Relaxed point defects in Ag2GeTe2S (Cmc21)

Each is one defect in a periodic cell, named by the atoms that it adds and removes. Nearby atoms may have rearranged, and its site needn't be the most stable one. Unless it was free, the lattice is the bulk crystal's, which may come from another functional.

One interstitial Li atom (Ag16Ge8LiS8Te16, charge +1), loosely relaxed in r2SCAN+rVV10:
49
Lattice="0 -7.3516 6.824 0 -7.3516 -6.824 13.1022 0 0" pbc="T T T"
S 6.569 -6.3 -4.383
Te 4.406 -9.632 -4.062
Te 8.704 -9.622 -4.077
Te 10.956 -5.952 -4.072
Te 2.151 -5.95 -4.114
Ag 1.736 -8.561 -3.358
Ag 11.395 -8.577 -3.388
Ge 6.555 -8.398 -3.407
Ag 4.71 -4.918 -3.397
Ag 8.402 -4.897 -3.353
Ge 0.008 -4.764 -3.425
S 13.09 -12.047 -1
S 6.534 -8.43 -1.006
S 13.095 -4.705 -1.017
S 6.544 -1.057 -0.942
Te 11.015 -1.365 -0.753
Te 4.413 -12.457 -0.697
Te 8.701 -12.457 -0.654
Te 2.137 -8.741 -0.662
Te 10.968 -8.742 -0.692
Te 4.432 -5.061 -0.66
Te 2.094 -1.359 -0.723
Te 8.672 -5.053 -0.621
Ge 6.551 -13.633 0.018
Ag 1.827 -13.416 -0.01
Ag 11.286 -13.441 0.038
Ge 13.1 -9.953 0.001
Ag 4.687 -9.808 0.008
Ag 8.41 -9.788 -0.043
Ge 6.549 -6.343 -0.029
Ag 1.829 -6.074 -0.023
Ag 11.281 -6.089 0.011
Ge 0 -2.615 -0.008
Ag 4.582 -2.355 -0.004
Ag 8.517 -2.331 -0.021
Li 6.569 -3.735 1.459
S 0.01 -10.019 2.398
S 6.569 -6.338 2.399
S 0.023 -2.676 2.39
Te 4.412 -9.625 2.738
Te 8.68 -9.625 2.693
Te 2.133 -5.959 2.704
Te 10.972 -5.962 2.734
Ag 11.254 -8.633 3.338
Ag 1.837 -8.613 3.376
Ag 4.705 -4.97 3.403
Ag 8.411 -4.952 3.446
Ge 0.006 -4.763 3.415
Ge 6.553 -8.461 3.457

One interstitial Li atom (Ag16Ge8LiS8Te16, charge -1), loosely relaxed in r2SCAN+rVV10:
49
Lattice="0 -7.3516 6.824 0 -7.3516 -6.824 13.1022 0 0" pbc="T T T"
S 6.57 -6.248 -4.302
Te 2.127 -5.994 -4.196
Te 10.981 -5.997 -4.174
Te 4.377 -9.623 -3.868
Te 8.751 -9.609 -3.888
Ag 4.631 -4.798 -3.567
Ag 8.49 -4.749 -3.578
Ge 0.004 -4.798 -3.467
Ge 6.565 -8.371 -3.364
Ag 1.667 -8.544 -3.302
Ag 11.482 -8.547 -3.285
S 13.087 -12.089 -1.016
S 6.545 -8.272 -1.021
S 13.089 -4.75 -1.034
Te 4.331 -5.027 -0.856
Te 8.766 -4.993 -0.856
Te 11.026 -1.402 -0.852
Te 2.083 -1.398 -0.823
Te 4.497 -12.518 -0.693
Te 8.59 -12.512 -0.678
Te 2.174 -8.837 -0.63
Te 10.923 -8.843 -0.624
S 6.535 -1.308 -0.388
Ge 6.555 -6.094 -0.218
Ag 1.892 -13.451 -0.113
Ag 11.187 -13.463 -0.094
Ge 13.1 -9.996 -0.002
Ag 1.825 -6.15 -0.019
Ag 11.246 -6.143 -0.009
Ge -0.001 -2.629 -0.044
Ag 4.868 -9.856 0.059
Ag 8.21 -9.854 0.055
Ge 6.543 -13.838 0.18
Ag 4.38 -2.495 0.213
Ag 8.71 -2.454 0.196
Li 6.561 -3.597 1.5
S 6.564 -6.038 2.03
S 0.032 -10.035 2.403
S 0.021 -2.686 2.365
Te 8.509 -9.416 2.727
Te 2.12 -6.016 2.717
Te 10.977 -6.034 2.733
Te 4.626 -9.464 2.752
Ag 2.03 -8.758 3.232
Ag 11.134 -8.775 3.2
Ag 4.69 -5.04 3.38
Ag 8.426 -5.015 3.39
Ge 13.098 -4.788 3.388
Ge 6.551 -7.91 3.867

One interstitial Li atom (Ag16Ge8LiS8Te16, atomic moments summing to 0.7 μB), loosely relaxed in r2SCAN+rVV10:
49
Lattice="0 -7.3516 6.824 0 -7.3516 -6.824 13.1022 0 0" pbc="T T T"
S 6.559 -6.267 -4.331
Te 2.122 -5.988 -4.178
Te 10.981 -6.007 -4.135
Te 4.371 -9.608 -3.923
Te 8.737 -9.607 -3.922
Ag 4.627 -4.867 -3.508
Ag 8.482 -4.865 -3.478
Ge -0.001 -4.781 -3.452
Ge 6.555 -8.378 -3.379
Ag 11.499 -8.572 -3.302
Ag 1.648 -8.54 -3.29
S 13.091 -12.059 -1.016
S 6.533 -8.303 -1.022
S 13.093 -4.727 -1.037
Te 4.379 -5.004 -0.785
Te 8.731 -4.985 -0.753
Te 2.101 -1.381 -0.766
Te 11.023 -1.379 -0.804
Te 4.472 -12.506 -0.718
Te 8.64 -12.491 -0.667
Te 2.163 -8.79 -0.628
Te 10.945 -8.785 -0.643
S 6.557 -1.205 -0.585
Ag 1.869 -13.428 -0.089
Ge 6.555 -6.162 -0.136
Ag 11.241 -13.445 -0.044
Ge 13.1 -9.969 0.009
Ag 4.811 -9.851 -0.002
Ag 8.283 -9.814 -0.035
Ag 1.844 -6.101 -0.043
Ag 11.257 -6.102 -0.004
Ge 0.005 -2.62 -0.039
Ge 6.552 -13.752 0.121
Ag 4.49 -2.416 0.163
Ag 8.641 -2.377 0.164
Li 6.577 -3.658 1.523
S 6.56 -6.172 2.168
S 0.007 -10.025 2.411
S 0.032 -2.699 2.366
Te 4.507 -9.551 2.704
Te 8.584 -9.557 2.674
Te 2.121 -6.005 2.698
Te 10.967 -5.996 2.729
Ag 1.94 -8.701 3.311
Ag 11.151 -8.71 3.259
Ag 4.673 -5.002 3.359
Ag 8.41 -5.001 3.423
Ge -0.001 -4.787 3.396
Ge 6.556 -8.224 3.66
